Relaxed crystal structures

Ba5Mo2N7 (P-1), relaxed in r2SCAN:
{"group": "P-1", "cell": {"a": 6.769, "b": 9.646, "c": 9.748, "alpha": 65.06, "beta": 82.57, "gamma": 90.28}, "sites": [["Ba", "2i", 0.0996, 0.2116, 0.4172], ["Ba", "2i", 0.2039, 0.4124, 0.6526], ["Ba", "2i", 0.2303, 0.0094, 0.0683], ["Ba", "2i", 0.361, 0.5855, 0.1694], ["Ba", "2i", 0.3867, 0.8399, 0.7361], ["Mo", "2i", 0.0767, 0.3633, 0.0232], ["Mo", "2i", 0.3815, 0.7848, 0.4073], ["N", "2i", 0.0524, 0.5569, 0.832], ["N", "2i", 0.0785, 0.7936, 0.9755], ["N", "2i", 0.1649, 0.67, 0.3975], ["N", "2i", 0.2721, 0.9428, 0.4496], ["N", "2i", 0.3289, 0.3075, 0.066], ["N", "2i", 0.4515, 0.1403, 0.7818], ["N", "2i", 0.4793, 0.3369, 0.4349]]}

Ca5Mo2N7 (P-1), relaxed in r2SCAN:
{"group": "P-1", "cell": {"a": 6.145, "b": 8.923, "c": 8.942, "alpha": 63.99, "beta": 84.44, "gamma": 88.69}, "sites": [["Ca", "2i", 0.0974, 0.2081, 0.4298], ["Ca", "2i", 0.2065, 0.4211, 0.6431], ["Ca", "2i", 0.2446, 0.0168, 0.0431], ["Ca", "2i", 0.3292, 0.6003, 0.1837], ["Ca", "2i", 0.4027, 0.8483, 0.7467], ["Mo", "2i", 0.0847, 0.3509, 0.0253], ["Mo", "2i", 0.3756, 0.7874, 0.4211], ["N", "2i", 0.013, 0.5497, 0.8165], ["N", "2i", 0.0916, 0.8197, 0.9591], ["N", "2i", 0.134, 0.6756, 0.4015], ["N", "2i", 0.2619, 0.9516, 0.4759], ["N", "2i", 0.3685, 0.291, 0.0297], ["N", "2i", 0.4569, 0.1226, 0.7834], ["N", "2i", 0.457, 0.3579, 0.4117]]}

Ba5W2N7 (P-1), relaxed in r2SCAN:
{"group": "P-1", "cell": {"a": 6.787, "b": 9.707, "c": 9.775, "alpha": 64.9, "beta": 82.99, "gamma": 90.07}, "sites": [["Ba", "2i", 0.0997, 0.2099, 0.4181], ["Ba", "2i", 0.2024, 0.4117, 0.6527], ["Ba", "2i", 0.2327, 0.0102, 0.0631], ["Ba", "2i", 0.3596, 0.5855, 0.1727], ["Ba", "2i", 0.3908, 0.842, 0.7372], ["W", "2i", 0.0774, 0.3602, 0.0245], ["W", "2i", 0.3803, 0.7842, 0.4098], ["N", "2i", 0.043, 0.5519, 0.8356], ["N", "2i", 0.0784, 0.7984, 0.969], ["N", "2i", 0.1637, 0.6704, 0.3991], ["N", "2i", 0.272, 0.9419, 0.4521], ["N", "2i", 0.3326, 0.304, 0.0586], ["N", "2i", 0.454, 0.1398, 0.7788], ["N", "2i", 0.4786, 0.3381, 0.4318]]}

Sr5W2N7 (P-1), relaxed in r2SCAN:
{"group": "P-1", "cell": {"a": 6.466, "b": 9.337, "c": 9.346, "alpha": 64.43, "beta": 83.79, "gamma": 89.22}, "sites": [["Sr", "2i", 0.0968, 0.2074, 0.4243], ["Sr", "2i", 0.2041, 0.4153, 0.6487], ["Sr", "2i", 0.239, 0.0125, 0.054], ["Sr", "2i", 0.3452, 0.5925, 0.1779], ["Sr", "2i", 0.4009, 0.8471, 0.7399], ["W", "2i", 0.0794, 0.3533, 0.026], ["W", "2i", 0.3788, 0.7848, 0.4159], ["N", "2i", 0.0241, 0.5484, 0.8273], ["N", "2i", 0.088, 0.8115, 0.9602], ["N", "2i", 0.1489, 0.6731, 0.4009], ["N", "2i", 0.2688, 0.9478, 0.4617], ["N", "2i", 0.3503, 0.2944, 0.0433], ["N", "2i", 0.454, 0.1338, 0.7806], ["N", "2i", 0.466, 0.3475, 0.4198]]}

Sr5Cr2N7 (P-1), relaxed in r2SCAN:
{"group": "P-1", "cell": {"a": 6.292, "b": 8.905, "c": 9.024, "alpha": 65.31, "beta": 82.45, "gamma": 90.24}, "sites": [["Sr", "2i", 0.0954, 0.2131, 0.4173], ["Sr", "2i", 0.2118, 0.413, 0.6521], ["Sr", "2i", 0.228, 0.0112, 0.078], ["Sr", "2i", 0.3552, 0.5866, 0.165], ["Sr", "2i", 0.3864, 0.8415, 0.7327], ["Cr", "2i", 0.0731, 0.3656, 0.0237], ["Cr", "2i", 0.3812, 0.7847, 0.406], ["N", "2i", 0.0591, 0.558, 0.8302], ["N", "2i", 0.0797, 0.7924, 0.9798], ["N", "2i", 0.161, 0.673, 0.3948], ["N", "2i", 0.273, 0.9474, 0.4442], ["N", "2i", 0.3236, 0.3101, 0.0724], ["N", "2i", 0.4491, 0.1435, 0.782], ["N", "2i", 0.4793, 0.3375, 0.4348]]}

Ca5Cr2N7 (P-1), relaxed in r2SCAN:
{"group": "P-1", "cell": {"a": 5.985, "b": 8.528, "c": 8.612, "alpha": 65, "beta": 83.23, "gamma": 89.49}, "sites": [["Ca", "2i", 0.0923, 0.2106, 0.4246], ["Ca", "2i", 0.2147, 0.4179, 0.6467], ["Ca", "2i", 0.2348, 0.0144, 0.0662], ["Ca", "2i", 0.3424, 0.5912, 0.1703], ["Ca", "2i", 0.3953, 0.844, 0.7343], ["Cr", "2i", 0.0756, 0.3595, 0.0252], ["Cr", "2i", 0.379, 0.7852, 0.4107], ["N", "2i", 0.0389, 0.5533, 0.8215], ["N", "2i", 0.0896, 0.8076, 0.9672], ["N", "2i", 0.1467, 0.6742, 0.3959], ["N", "2i", 0.2691, 0.9527, 0.4535], ["N", "2i", 0.3434, 0.3032, 0.0581], ["N", "2i", 0.4493, 0.14, 0.784], ["N", "2i", 0.4703, 0.3472, 0.4225]]}
